Relaxed crystal structures

Ni2Be3 (I4/mmm), relaxed in r2SCAN:
{"group": "I4/mmm", "cell": {"a": 2.601, "c": 12.61}, "sites": [["Be", "2a", 0, 0, 0], ["Ni", "4e", 0, 0, 0.3974], ["Be", "4e", 0, 0, 0.202]]}

NiBe2B2 (I4/mmm), relaxed in r2SCAN:
{"group": "I4/mmm", "cell": {"a": 2.727, "c": 10.429}, "sites": [["Ni", "2a", 0, 0, 0], ["B", "4d", 0, 0.5, 0.25], ["Be", "4e", 0, 0, 0.3875]]}

BeB (P4/nmm), relaxed in r2SCAN:
{"group": "P4/nmm", "origin": 1, "cell": {"a": 2.661, "c": 4.466}, "sites": [["B", "2a", 0, 0, 0], ["Be", "2c", 0, 0.5, 0.3234]]}

TiNi2B2C (I4/mmm), relaxed in r2SCAN:
{"group": "I4/mmm", "cell": {"a": 3.277, "c": 10.66}, "sites": [["Ti", "2a", 0, 0, 0], ["Ni", "4d", 0, 0.5, 0.25], ["B", "4e", 0, 0, 0.3618], ["C", "2b", 0, 0, 0.5]]}

Cr2NiBe2 (I4/mmm), relaxed in r2SCAN:
{"group": "I4/mmm", "cell": {"a": 2.572, "c": 16.284}, "sites": [["Ni", "2a", 0, 0, 0], ["Be", "4e", 0, 0, 0.4217], ["Cr", "4e", 0, 0, 0.1826]]}
